Relaxed surfaces of YRhGe2 (Cmcm)

Miller indices refer to the conventional cell with roughly a = 4.2 Å, b = 16.7 Å, c = 4.2 Å. A slab's termination, or an adsorbate's site, needn't be the most stable one. Unless it was free, the lattice is the bulk crystal's, which may come from another functional.

A (131) slab (16 Ge, 8 Rh and 8 Y atoms), relaxed in r2SCAN with the first 16 atoms held:
32
Lattice="6.0268 0 0 -1.6667 9.5666 0 0 0 24.7706" pbc="T T F"
Rh 3.473 8.699 10.305
Ge 3.58 3.046 10.693
Y 2.127 0.171 10.861
Ge 2.02 6.871 11.034
Ge -0.993 6.962 11.082
Y 0.567 4.095 11.255
Ge 5.14 1.22 11.423
Rh 3.58 5.134 11.811
Rh 0.567 7.277 12.959
Ge 0.673 1.624 13.348
Y 3.58 8.316 13.516
Ge -0.887 5.449 13.688
Ge 2.127 5.54 13.737
Y 3.687 2.673 13.909
Ge 0.567 9.364 14.078
Rh 0.673 3.712 14.466
Ge 2.534 8.032 7.87
Rh 2.491 0.111 8.214
Ge 0.552 4.321 8.237
Ge -1.053 8.214 8.363
Y 5.369 1.548 8.458
Ge 2.327 2.523 8.483
Y 3.711 5.368 8.794
Rh 0.754 6.659 8.947
Rh 3.393 5.752 15.824
Y 0.435 7.042 15.976
Ge 3.487 0.321 16.287
Y 0.445 1.296 16.312
Ge 5.2 4.197 16.407
Ge 3.595 8.09 16.533
Rh 3.322 2.733 16.556
Ge 1.613 4.379 16.9

A (001) slab (12 Ge, 6 Rh and 6 Y atoms), relaxed in r2SCAN:
24
Lattice="4.1855 0 0 -2.0927 8.4329 0 0 0 26.1409" pbc="T T F"
Ge 2.092 4.208 7.511
Rh 0 5.475 7.616
Ge 0 7.906 7.775
Y -0.005 1.782 8.016
Ge -0.001 4.328 9.74
Y 2.094 6.622 9.745
Rh 2.091 3.037 9.79
Ge 2.085 0.646 9.969
Rh -0.001 5.407 11.944
Y -0.006 1.867 12.022
Ge 2.091 4.16 11.99
Ge 0.01 7.754 12.037
Ge 2.083 0.679 14.104
Y 2.098 6.566 14.119
Rh 2.094 3.026 14.197
Ge 0.002 4.273 14.151
Ge 0.008 7.787 16.171
Y -0.001 1.811 16.396
Ge 2.094 4.105 16.401
Rh 0.002 5.396 16.351
Y 2.098 6.651 18.125
Ge 2.092 0.527 18.366
Rh 2.093 2.958 18.525
Ge 0 4.224 18.63

A (111) slab (16 Ge, 8 Rh and 8 Y atoms), relaxed in r2SCAN:
32
Lattice="6.0268 0 0 1.4533 8.5663 0 0 0 26.7311" pbc="T T F"
Y 3.534 7.444 8.28
Ge 6.466 8.471 8.334
Ge 4.765 4.38 8.362
Rh 6.412 6.099 8.476
Ge 2.357 4.765 8.81
Ge 0.749 1.164 9.599
Rh 6.582 3.524 9.915
Y 3.726 2.13 10.052
Rh 4 5.783 10.528
Y 6.794 6.969 11.039
Ge 3.581 8.058 11.268
Ge 2.289 4.322 11.632
Ge 5.327 4.256 11.878
Ge 3.911 0.618 12.63
Y 0.809 1.704 12.915
Rh 3.665 2.955 13.176
Rh 0.909 5.081 13.555
Y 3.764 6.333 13.816
Ge 6.689 7.419 14.101
Ge 5.273 3.781 14.853
Ge 2.284 3.715 15.099
Ge 2.445 8.545 15.463
Y 3.806 1.068 15.692
Rh 0.573 2.254 16.203
Y 6.874 5.907 16.68
Rh 4.018 4.513 16.816
Ge 3.825 6.873 17.132
Ge 2.217 3.272 17.921
Rh 4.188 1.938 18.255
Ge 5.836 3.657 18.369
Ge 5.587 8.132 18.397
Y 1.039 0.593 18.451

A (110) slab (12 Ge, 6 Rh and 6 Y atoms), relaxed in r2SCAN:
24
Lattice="4.3364 0 0 0 8.6887 0 0 0 26.6088" pbc="T T F"
Ge 3.252 5.014 7.911
Y 1.084 2.707 8.065
Rh 1.084 6.039 8.417
Ge 1.084 8.424 8.618
Ge 3.252 0.932 9.599
Rh 3.252 3.326 9.9
Ge 1.084 4.531 10.284
Y 3.252 6.814 10.648
Y 1.084 1.73 11.813
Ge 3.252 4.112 12.24
Rh 1.084 5.259 12.591
Ge 1.084 7.606 12.904
Ge 3.252 0.074 13.705
Rh 3.252 2.422 14.017
Ge 1.084 3.569 14.369
Y 3.252 5.951 14.796
Y 1.084 0.867 15.961
Ge 3.252 3.15 16.324
Rh 1.084 4.355 16.709
Ge 1.084 6.748 17.009
Ge 3.252 7.946 17.99
Rh 3.252 1.642 18.192
Y 3.252 4.974 18.544
Ge 1.084 2.667 18.698
